Relaxed structures from a DFT study of a Si dangling bond (backed by two Si and one O) near the interface of Al2O3 on Si(001)

They can include metastable forms and reference structures, such as a clean host or a free molecule. Learned potentials proposed many of the starting structures, and made any amorphous part.

A reaction's end (Al54H6NO93Si104, net moment 1 μB), relaxed in r2SCAN:
258
Lattice="10.8885 0 0 0 10.8885 0 0.0498 0.3116 31.9149" pbc="T T T"
O 1.467 4.263 0.015
O 4.049 7.105 0.1
Si 0.248 5.307 0.517
Si 5.117 5.932 0.531
Si 6.014 10.44 0.492
Si 8.378 2.585 0.552
Si 7.747 8.776 0.631
Si 10.703 0.44 0.684
Si 2.575 3.206 0.68
Si 3.055 8.266 0.706
Si 6.873 1.348 1.839
Si 1.392 6.976 1.795
Si 6.818 6.986 1.831
Si 1.444 1.564 1.942
Si 9.579 4.176 1.865
Si 9.499 9.704 1.883
Si 4.112 4.355 1.977
Si 4.321 9.693 1.993
Si 5.525 2.855 3.143
Si 2.854 0.174 3.222
Si 8.22 5.605 3.151
Si 0.046 8.326 3.166
Si 8.215 0.15 3.344
Si 0.022 2.869 3.31
Si 2.716 5.677 3.301
Si 5.555 8.285 3.362
Si 6.868 4.234 4.53
Si 1.429 9.693 4.537
Si 4.166 1.557 4.589
Si 1.392 4.265 4.632
Si 9.57 6.973 4.553
Si 9.577 1.518 4.67
Si 4.116 6.978 4.659
Si 6.89 9.658 4.7
Si 0.084 0.145 5.949
Si 5.504 5.582 5.93
Si 5.5 0.179 5.979
Si 2.783 2.898 5.955
Si 8.207 2.91 5.965
Si 0.033 5.632 5.963
Si 8.258 8.301 6.003
Si 2.762 8.36 5.966
Si 1.425 1.52 7.315
Si 6.862 1.543 7.338
Si 4.144 4.256 7.308
Si 9.571 4.265 7.328
Si 6.856 6.939 7.32
Si 1.412 6.99 7.325
Si 4.123 9.706 7.332
Si 9.621 9.69 7.327
Si 2.765 0.164 8.694
Si 8.249 0.168 8.672
Si 0.05 2.883 8.668
Si 5.491 2.914 8.675
Si 2.794 5.623 8.667
Si 8.218 5.61 8.697
Si 0.072 8.349 8.696
Si 5.497 8.325 8.669
Si 4.13 1.547 10.007
Si 1.418 4.257 10.008
Si 9.579 7.005 10.028
Si 6.881 9.685 10.016
Si 9.588 1.527 10.068
Si 6.86 4.25 10.053
Si 4.149 6.972 10.06
Si 1.409 9.699 10.083
Si 5.533 0.211 11.318
Si 0.055 5.636 11.343
Si 2.759 2.879 11.365
Si 8.196 2.878 11.418
Si 5.551 5.638 11.426
Si 2.774 8.328 11.421
Si 8.232 8.343 11.419
Si 0.039 0.159 11.463
Si 4.179 4.201 12.675
Si 9.55 4.321 12.687
Si 4.188 9.766 12.653
Si 6.85 1.487 12.794
Si 1.402 1.56 12.786
Si 1.383 6.949 12.764
Si 6.924 6.994 12.835
Si 9.536 9.699 12.848
Si 10.837 2.966 14.041
Si 2.827 5.54 13.985
Si 5.554 8.493 14.039
Si 2.849 0.179 14.051
Si 5.503 2.882 14.109
Si 8.299 5.595 14.218
Si 10.892 8.291 14.167
Si 8.148 0.155 14.265
Si 4.163 7.055 15.151
Si 1.455 4.188 15.346
Si 1.456 9.709 15.351
Si 9.487 1.676 15.504
Si 6.861 4.208 15.511
Si 4.2 1.684 15.719
Si 9.611 6.953 15.697
Si 6.775 9.677 15.715
Si 0.396 0.569 16.429
Si 5.637 5.918 16.515
Si 2.063 2.253 16.571
Si 2.707 8.17 16.581
H 4.459 2.834 16.737
Si 0.55 5.812 16.746
Si 7.938 8.065 17.036
Si 5.613 0.421 17.105
Si 7.954 2.727 17.054
O 1.635 7.011 17.109
O 6.792 6.875 17.268
O 6.997 1.361 17.528
N 4.441 5.178 17.469
H 3.574 5.637 17.699
O 3.613 8.716 17.792
H 0.071 0.265 17.851
O 2.153 2.353 18.23
H 4.701 4.542 18.209
O 0.491 5.062 18.209
O 8.474 8.715 18.414
O 8.289 3.342 18.49
O 5.21 0.364 18.751
Al 1.607 0.847 19.294
Al 1.045 3.617 19.265
O 1.501 10.023 19.285
Al 7.024 0.87 19.424
Al 3.739 8.258 19.451
O 8.783 0.587 19.617
O 5.434 7.599 19.627
O 0.334 2.038 19.703
O 2.487 4.635 19.68
Al 1.151 6.036 19.782
O 5.409 4.671 19.911
O 7.917 5.591 19.882
Al 8.64 9.606 19.945
O 2.252 7.458 19.991
Al 6.257 6.138 20.063
O 10.693 7.202 20.115
Al 7.65 3.753 20.174
O 6.586 2.281 20.336
O 6.911 10.149 20.346
Al 4.437 0.202 20.43
Al 0.861 8.775 20.36
O 2.891 1.054 20.516
Al 9.828 1.571 20.648
O 0.221 4.673 20.564
Al 3.892 4.416 20.667
Al 9.129 6.601 20.724
O 4.277 9.392 20.705
O 10.172 9.616 20.812
Al 6.018 8.703 20.989
O 8.087 8.082 21.103
O 9.077 3.104 21.192
O 4.13 3.013 21.69
O 6.114 6.594 21.815
O 5.234 0.711 21.939
O 10.621 0.909 22.06
Al 2.784 1.903 22.073
Al 5.857 2.478 22.094
O 6.938 4.032 22.083
O 3.408 5.496 22.061
O 1.384 9.2 22.119
Al 10.448 4.397 22.161
O 9.088 5.662 22.256
O 1.504 3.126 22.373
Al 10.64 10.014 22.528
Al 4.668 6.459 22.793
O 6.218 9.118 22.756
O 7.376 1.645 22.928
Al 8.211 8.422 22.901
Al 6.675 10.91 22.919
Al 8.328 3.097 23.004
Al 2.171 4.632 23.017
O 0.718 5.59 23.066
Al 7.233 5.554 23.12
O 10.003 8.288 23.189
O 3.988 7.957 23.28
O 8.358 10.195 23.261
O 2.166 0.895 23.356
Al 2.433 8.76 23.421
O 10.071 3.142 23.479
Al 0.409 1.769 23.551
O 5.315 2.714 23.997
O 5.496 5.554 24.022
Al 10.907 6.977 23.96
O 7.664 7.131 23.977
O 7.956 4.329 24.336
Al 4.987 9.169 24.293
O 10.745 10.81 24.259
O 3 4.088 24.446
O 5.748 10.813 24.519
O 1.471 7.83 24.585
Al 4.761 4.183 24.733
O 3.212 9.758 24.726
Al 9.13 10.473 24.851
Al 2.165 0.434 25.111
Al 5.089 1.406 25.115
O 1.044 2.035 25.331
O 10.256 6.149 25.371
Al 8.876 5.053 25.612
O 3.459 1.562 25.728
Al 7.402 7.666 25.662
O 5.713 8.275 25.66
O 8.554 9.037 25.717
Al 2.316 3.148 25.881
O 8.565 0.605 26.197
Al 2.003 8.425 26.212
O 1.442 10.206 26.443
O 4.494 4.33 26.508
O 1.853 4.912 26.543
O 7.723 6.086 26.461
O 5.884 2.007 26.587
O 9.881 4.217 26.826
O 3.473 7.427 26.771
Al 0.289 5.734 26.925
Al 3.39 5.692 27.078
Al 7.367 1.365 27.193
O 0.804 7.511 27.195
Al 5.187 8.1 27.429
Al 8.232 9.741 27.381
Al 4.729 2.854 27.695
O 7.253 8.279 27.697
Al 0.411 10.855 27.745
O 2.726 2.892 27.758
Al 9.681 2.972 28.006
O 9.943 9.714 27.971
O 7.97 2.645 28.189
Al 7.618 6.581 28.185
O 7.059 10.88 28.228
O 10.618 1.511 28.346
O 5.656 6.533 28.272
O 4.684 9.421 28.384
O 9.443 6.877 28.535
Al 10.649 8.123 28.496
O 0.527 5.219 28.693
O 4.428 1.345 28.784
Al 1.911 4.186 28.919
O 3.319 5.272 28.864
O 1.798 10.93 28.934
Al 2.7 1.531 28.962
O 5.603 3.768 28.971
Al 5.456 10.748 29.125
O 7.965 5.218 29.305
Al 5.006 5.393 29.428
Al 7.287 3.632 29.54
Al 9.818 5.403 29.624
O 9.914 3.51 29.693
O 1.647 2.675 29.92
O 0.574 8.565 29.9
Al 10.847 2.063 30.191
Al 1.405 9.934 30.379
O 5.714 10.924 30.839
O 0.391 0.416 31.034
O 5.54 5.556 31.04
O 7.542 3.156 31.16
O 10.296 6.024 31.166
H 8.217 8.715 31.16
H 3.452 2.904 31.517
O 2.643 9.629 31.49
O 9.794 1.985 31.886

A reaction's end (Al54H6NO93Si104, net moment 1 μB), relaxed in r2SCAN:
258
Lattice="10.8885 0 0 0 10.8885 0 0.0498 0.3116 31.9149" pbc="T T T"
O 1.469 4.258 0
O 4.046 7.093 0.098
Si 0.248 5.298 0.516
Si 5.116 5.922 0.532
Si 6.009 10.431 0.494
Si 8.371 2.575 0.555
Si 7.743 8.767 0.634
Si 10.699 0.429 0.69
Si 2.573 3.199 0.681
Si 3.052 8.255 0.703
Si 6.87 1.336 1.845
Si 1.391 6.965 1.798
Si 6.816 6.975 1.834
Si 1.442 1.555 1.943
Si 9.579 4.164 1.867
Si 9.496 9.692 1.889
Si 4.111 4.345 1.979
Si 4.316 9.681 1.993
Si 2.852 0.163 3.226
Si 5.522 2.844 3.151
Si 8.22 5.593 3.155
Si 0.045 8.314 3.172
Si 0.02 2.858 3.315
Si 2.716 5.666 3.306
Si 8.213 0.138 3.351
Si 5.551 8.273 3.366
Si 6.87 4.222 4.537
Si 1.429 9.68 4.545
Si 4.165 1.542 4.597
Si 1.393 4.253 4.639
Si 9.569 6.959 4.561
Si 9.578 1.505 4.678
Si 4.116 6.965 4.667
Si 6.888 9.644 4.707
Si 5.506 5.569 5.939
Si 0.085 0.132 5.958
Si 5.501 0.165 5.988
Si 2.781 2.883 5.963
Si 8.208 2.897 5.975
Si 0.034 5.618 5.971
Si 2.763 8.346 5.976
Si 8.257 8.287 6.01
Si 1.425 1.506 7.329
Si 6.865 1.527 7.349
Si 4.149 4.237 7.314
Si 9.573 4.25 7.339
Si 6.857 6.926 7.332
Si 1.414 6.973 7.335
Si 4.125 9.69 7.343
Si 9.622 9.674 7.333
Si 2.768 0.15 8.705
Si 8.254 0.153 8.682
Si 0.051 2.868 8.683
Si 5.493 2.896 8.685
Si 2.798 5.601 8.672
Si 8.221 5.595 8.708
Si 0.073 8.334 8.701
Si 5.498 8.311 8.682
Si 4.137 1.526 10.023
Si 1.429 4.236 10.02
Si 9.582 6.991 10.036
Si 6.888 9.671 10.028
Si 9.59 1.511 10.084
Si 6.862 4.233 10.062
Si 4.149 6.949 10.066
Si 1.407 9.684 10.089
Si 5.543 0.194 11.333
Si 0.068 5.625 11.339
Si 2.762 2.851 11.377
Si 8.188 2.856 11.428
Si 5.556 5.621 11.43
Si 2.769 8.303 11.413
Si 8.238 8.329 11.423
Si 0.049 0.149 11.47
Si 4.195 9.719 12.637
Si 4.183 4.182 12.678
Si 9.572 4.294 12.668
Si 1.423 1.527 12.808
Si 6.847 1.473 12.828
Si 1.375 6.946 12.771
Si 6.933 6.975 12.836
Si 9.537 9.691 12.849
Si 10.853 2.941 14.018
Si 2.818 5.523 13.956
Si 5.567 8.473 14.029
Si 2.875 11.004 14.041
Si 5.473 2.853 14.14
Si 8.328 5.586 14.172
Si 10.885 8.287 14.164
Si 8.16 0.146 14.276
Si 4.153 7.038 15.131
Si 1.441 4.193 15.324
Si 1.47 9.672 15.356
Si 9.521 1.66 15.503
Si 6.932 4.161 15.457
Si 4.108 1.488 15.555
Si 9.59 6.951 15.684
Si 6.758 9.682 15.716
Si 0.479 0.597 16.388
Si 5.73 5.907 16.373
Si 2.136 2.288 16.532
Si 2.713 8.138 16.577
Si 0.533 5.817 16.705
Si 8.01 2.715 17.029
H 4.321 4.077 16.957
Si 7.904 8.05 17.021
Si 5.601 0.453 17.079
O 1.655 6.973 17.135
O 6.738 6.847 17.297
N 4.522 4.961 17.428
O 6.977 1.406 17.515
H 3.621 5.421 17.565
H 0.161 0.315 17.824
O 3.634 8.674 17.784
O 2.168 2.408 18.209
O 0.442 5.067 18.165
H 4.888 4.754 18.424
O 8.446 8.695 18.398
O 8.368 3.335 18.463
O 5.194 0.415 18.735
Al 1.609 0.878 19.235
Al 1.003 3.649 19.228
O 1.535 10.045 19.291
Al 7.022 0.9 19.399
Al 3.709 8.297 19.461
O 8.781 0.595 19.59
O 2.446 4.691 19.644
O 0.336 2.054 19.686
Al 1.117 6.078 19.718
O 5.411 7.615 19.681
O 5.281 4.804 19.824
O 7.913 5.572 19.876
Al 8.636 9.598 19.917
O 2.236 7.484 20.001
Al 7.766 3.738 20.146
Al 6.278 6.169 20.122
O 10.677 7.25 20.072
O 6.601 2.345 20.282
O 6.919 10.169 20.311
Al 4.402 0.273 20.405
Al 0.858 8.805 20.352
O 2.859 1.111 20.504
O 0.144 4.741 20.503
Al 9.849 1.541 20.634
Al 3.821 4.47 20.674
Al 9.16 6.569 20.718
O 4.255 9.461 20.681
O 10.164 9.645 20.795
Al 5.977 8.789 20.955
O 8.094 8.065 21.08
O 9.121 3.082 21.194
O 4.125 3.05 21.658
O 5.266 0.747 21.887
O 6.14 6.549 21.856
Al 2.705 2 22.034
O 10.614 0.909 22.071
Al 5.865 2.511 22.061
O 6.954 4.042 22.054
Al 10.53 4.37 22.148
O 3.413 5.545 22.073
O 1.371 9.225 22.123
O 1.487 3.288 22.233
O 9.11 5.637 22.255
Al 10.615 10.012 22.521
O 6.201 9.138 22.72
Al 4.69 6.473 22.822
O 7.393 1.663 22.899
Al 8.198 8.414 22.871
Al 6.68 10.936 22.89
Al 8.354 3.112 22.984
Al 2.176 4.699 23.028
Al 7.246 5.549 23.116
O 0.722 5.64 23.064
O 9.993 8.299 23.182
O 8.346 10.19 23.238
O 3.988 7.966 23.283
O 2.106 1.029 23.361
Al 2.432 8.774 23.411
O 10.097 3.132 23.494
Al 0.328 1.696 23.635
O 5.319 2.725 23.973
Al 10.897 6.999 23.969
O 7.658 7.138 23.968
O 5.493 5.552 24.052
O 7.965 4.325 24.324
Al 4.986 9.203 24.268
O 10.701 10.82 24.269
O 2.98 4.064 24.428
O 5.772 10.835 24.496
O 1.467 7.864 24.593
O 3.233 9.848 24.622
Al 4.742 4.176 24.73
Al 9.084 10.468 24.845
Al 2.197 0.459 25.105
Al 5.104 1.423 25.098
O 1.024 2.009 25.398
O 10.248 6.155 25.373
Al 8.87 5.055 25.607
O 5.696 8.296 25.644
O 3.474 1.588 25.723
Al 7.381 7.665 25.652
O 8.532 9.035 25.711
Al 2.3 3.156 25.895
O 8.543 0.607 26.187
Al 1.966 8.401 26.244
O 7.709 6.085 26.45
O 1.467 10.194 26.426
O 4.465 4.322 26.503
O 1.843 4.924 26.516
O 5.882 2.017 26.58
O 9.87 4.215 26.824
O 3.454 7.428 26.767
Al 0.276 5.719 26.929
Al 3.374 5.689 27.085
Al 7.356 1.365 27.197
O 0.778 7.496 27.209
Al 5.176 8.102 27.421
Al 8.218 9.737 27.378
Al 4.712 2.848 27.691
O 7.236 8.273 27.687
Al 0.413 10.856 27.723
O 2.707 2.897 27.77
O 9.939 9.711 27.946
Al 9.676 2.967 28.008
O 7.964 2.64 28.193
Al 7.603 6.572 28.178
O 7.047 10.874 28.224
O 10.607 1.501 28.344
O 5.636 6.526 28.257
O 4.673 9.42 28.377
O 9.424 6.871 28.537
Al 10.623 8.121 28.504
O 0.519 5.205 28.691
O 4.415 1.339 28.774
O 3.303 5.272 28.87
O 1.789 10.92 28.924
Al 2.686 1.525 28.966
O 5.589 3.763 28.965
Al 1.9 4.18 28.965
Al 5.444 10.743 29.128
O 7.951 5.209 29.297
Al 4.995 5.39 29.427
Al 7.271 3.624 29.543
Al 9.805 5.394 29.628
O 9.909 3.503 29.694
O 1.634 2.657 29.934
O 0.553 8.565 29.901
Al 10.831 2.048 30.199
Al 1.396 9.927 30.378
O 5.707 10.92 30.839
O 0.385 0.404 31.036
O 5.539 5.552 31.035
O 7.537 3.15 31.16
O 10.295 6.015 31.163
H 8.212 8.707 31.161
H 3.451 2.899 31.517
O 2.642 9.61 31.476
O 9.786 1.972 31.884

A reaction's end (Al54H6NO93Si104, net moment 1 μB), relaxed in r2SCAN:
258
Lattice="10.8885 0 0 0 10.8885 0 0.0498 0.3116 31.9149" pbc="T T T"
O 1.457 4.256 0.016
O 4.036 7.098 0.101
Si 8.369 2.58 0.55
Si 0.239 5.302 0.517
Si 5.106 5.926 0.531
Si 6.003 10.436 0.49
Si 7.735 8.77 0.633
Si 10.693 0.436 0.684
Si 2.564 3.199 0.685
Si 3.044 8.261 0.706
Si 6.862 1.343 1.839
Si 1.38 6.971 1.796
Si 6.804 6.981 1.834
Si 1.432 1.559 1.946
Si 9.567 4.172 1.865
Si 9.488 9.7 1.884
Si 4.101 4.35 1.979
Si 4.309 9.689 1.991
Si 5.513 2.849 3.147
Si 2.842 0.167 3.225
Si 8.208 5.599 3.153
Si 0.034 8.321 3.168
Si 8.202 0.145 3.345
Si 0.007 2.865 3.313
Si 2.703 5.672 3.302
Si 5.54 8.281 3.364
Si 6.857 4.228 4.535
Si 1.416 9.686 4.542
Si 4.154 1.55 4.593
Si 1.379 4.26 4.635
Si 9.556 6.966 4.556
Si 9.564 1.513 4.673
Si 4.099 6.976 4.66
Si 6.876 9.653 4.702
Si 5.488 5.58 5.928
Si 0.071 0.14 5.952
Si 5.488 0.172 5.985
Si 2.769 2.891 5.957
Si 8.194 2.903 5.972
Si 0.019 5.624 5.968
Si 8.243 8.295 6.005
Si 2.746 8.352 5.974
Si 1.41 1.515 7.32
Si 6.85 1.534 7.348
Si 4.133 4.251 7.304
Si 9.558 4.257 7.337
Si 6.838 6.934 7.321
Si 1.395 6.981 7.335
Si 4.109 9.699 7.339
Si 9.606 9.684 7.327
Si 2.752 0.161 8.7
Si 8.241 0.159 8.682
Si 0.037 2.875 8.682
Si 5.477 2.914 8.676
Si 2.781 5.609 8.669
Si 8.195 5.601 8.698
Si 0.049 8.343 8.701
Si 5.483 8.32 8.678
Si 4.116 1.552 10.008
Si 1.411 4.246 10.02
Si 9.544 7.001 10.026
Si 6.869 9.681 10.028
Si 9.575 1.518 10.084
Si 6.847 4.239 10.064
Si 4.133 6.957 10.059
Si 1.39 9.694 10.081
Si 5.531 0.23 11.316
Si 0.031 5.635 11.324
Si 2.749 2.866 11.388
Si 8.178 2.866 11.436
Si 5.536 5.625 11.434
Si 2.758 8.317 11.402
Si 8.206 8.331 11.436
Si 0.031 0.153 11.477
Si 4.176 9.76 12.605
Si 4.183 4.183 12.697
Si 9.557 4.303 12.68
Si 1.355 6.954 12.74
Si 1.405 1.538 12.815
Si 6.834 1.488 12.837
Si 6.902 6.969 12.858
Si 9.518 9.689 12.854
Si 2.755 5.505 13.933
Si 10.836 2.953 14.046
Si 5.535 8.52 14.006
Si 2.871 11.015 14.052
Si 5.472 2.865 14.176
Si 8.308 5.575 14.208
Si 10.883 8.288 14.162
Si 8.143 0.138 14.285
Si 3.867 7.247 14.941
Si 1.439 4.19 15.358
H 5.34 6.458 15.369
Si 1.445 9.695 15.351
Si 9.523 1.635 15.518
Si 6.987 4.081 15.512
Si 4.114 1.488 15.569
Si 9.605 6.948 15.686
Si 6.747 9.657 15.732
Si 0.492 0.622 16.396
Si 2.174 2.304 16.571
Si 5.878 5.742 16.597
Si 2.639 8.193 16.624
Si 0.53 5.811 16.748
Si 7.958 8.061 17.042
Si 5.596 0.427 17.103
Si 8.035 2.652 17.064
O 1.606 7.01 17.162
N 4.442 5.187 17.303
H 3.638 5.783 17.435
O 6.844 6.841 17.357
O 6.989 1.352 17.535
H 0.176 0.308 17.823
O 3.627 8.684 17.789
H 4.556 4.596 18.117
O 2.198 2.376 18.24
O 0.457 5.048 18.2
O 8.507 8.729 18.401
O 8.347 3.307 18.489
O 5.187 0.379 18.745
Al 1.615 0.849 19.263
Al 1.044 3.621 19.25
O 1.522 10.018 19.281
Al 7.024 0.869 19.424
Al 3.74 8.255 19.459
O 8.785 0.587 19.616
O 5.436 7.598 19.636
O 0.343 2.037 19.683
O 2.479 4.657 19.653
O 5.364 4.707 19.834
Al 1.15 6.041 19.764
O 7.922 5.575 19.878
Al 8.651 9.607 19.939
O 2.254 7.461 20.001
Al 6.262 6.132 20.066
O 10.693 7.208 20.102
Al 7.699 3.739 20.162
O 6.595 2.297 20.314
O 6.915 10.142 20.319
Al 4.421 0.209 20.424
Al 0.869 8.778 20.359
O 2.877 1.054 20.515
Al 9.846 1.563 20.639
Al 3.881 4.429 20.641
O 0.218 4.682 20.555
Al 9.14 6.59 20.72
O 4.279 9.399 20.701
O 10.181 9.623 20.807
Al 6.018 8.714 20.977
O 8.096 8.077 21.092
O 9.097 3.094 21.193
O 4.13 3.02 21.661
O 6.125 6.579 21.814
O 5.249 0.718 21.916
O 3.413 5.5 22.05
O 10.633 0.911 22.057
Al 2.77 1.923 22.058
Al 5.86 2.487 22.074
O 6.943 4.035 22.064
O 1.389 9.204 22.12
Al 10.471 4.389 22.161
O 9.098 5.654 22.253
O 1.497 3.152 22.353
Al 10.646 10.016 22.524
O 6.222 9.121 22.742
Al 4.675 6.457 22.787
O 7.379 1.65 22.915
Al 8.215 8.422 22.89
Al 6.679 10.916 22.911
Al 8.336 3.099 22.996
Al 2.178 4.645 23.011
O 0.725 5.6 23.064
Al 7.237 5.553 23.111
O 10.007 8.291 23.184
O 3.994 7.955 23.274
O 8.36 10.196 23.25
O 2.165 0.921 23.354
Al 2.438 8.758 23.417
O 10.076 3.14 23.484
Al 0.404 1.762 23.56
O 5.313 2.715 23.98
O 5.499 5.552 24.019
Al 10.909 6.981 23.959
O 7.666 7.132 23.967
O 7.956 4.328 24.327
Al 4.99 9.174 24.283
O 10.743 10.815 24.256
O 3 4.087 24.437
O 5.753 10.817 24.507
O 1.474 7.834 24.585
Al 4.761 4.182 24.725
O 3.22 9.772 24.704
Al 9.127 10.473 24.844
Al 2.176 0.438 25.106
Al 5.093 1.41 25.103
O 1.045 2.033 25.337
O 10.255 6.15 25.367
Al 8.876 5.051 25.604
O 3.466 1.567 25.724
Al 7.402 7.665 25.653
O 5.714 8.278 25.651
O 8.553 9.036 25.708
Al 2.317 3.152 25.878
O 8.562 0.604 26.189
Al 1.999 8.42 26.216
O 1.451 10.204 26.437
O 4.49 4.327 26.5
O 1.853 4.914 26.534
O 7.721 6.084 26.452
O 5.887 2.01 26.577
O 9.879 4.215 26.821
O 3.472 7.426 26.766
Al 0.287 5.731 26.922
Al 3.389 5.691 27.074
Al 7.366 1.364 27.188
O 0.801 7.507 27.195
Al 5.188 8.099 27.422
Al 8.23 9.74 27.373
Al 4.727 2.851 27.688
O 7.252 8.277 27.688
Al 0.413 10.854 27.737
O 2.724 2.892 27.755
Al 9.681 2.97 28.002
O 9.943 9.713 27.959
O 7.97 2.643 28.185
Al 7.616 6.577 28.177
O 7.057 10.878 28.221
O 10.617 1.508 28.341
O 5.654 6.53 28.266
O 4.683 9.419 28.377
O 9.44 6.874 28.529
Al 10.643 8.121 28.493
O 0.525 5.214 28.688
O 4.426 1.343 28.776
Al 1.91 4.183 28.921
O 3.316 5.271 28.86
O 1.796 10.928 28.931
Al 2.698 1.53 28.959
O 5.601 3.765 28.964
Al 5.454 10.745 29.12
O 7.961 5.215 29.299
Al 5.004 5.391 29.424
Al 7.284 3.628 29.535
Al 9.815 5.4 29.62
O 9.912 3.507 29.689
O 1.645 2.672 29.918
O 0.565 8.567 29.897
Al 10.844 2.06 30.19
Al 1.399 9.933 30.377
O 5.707 10.92 30.835
O 0.386 0.414 31.034
O 5.533 5.554 31.038
O 7.536 3.153 31.156
O 10.291 6.019 31.162
H 8.205 8.707 31.162
H 3.441 2.894 31.524
O 2.636 9.622 31.487
O 9.785 1.982 31.884
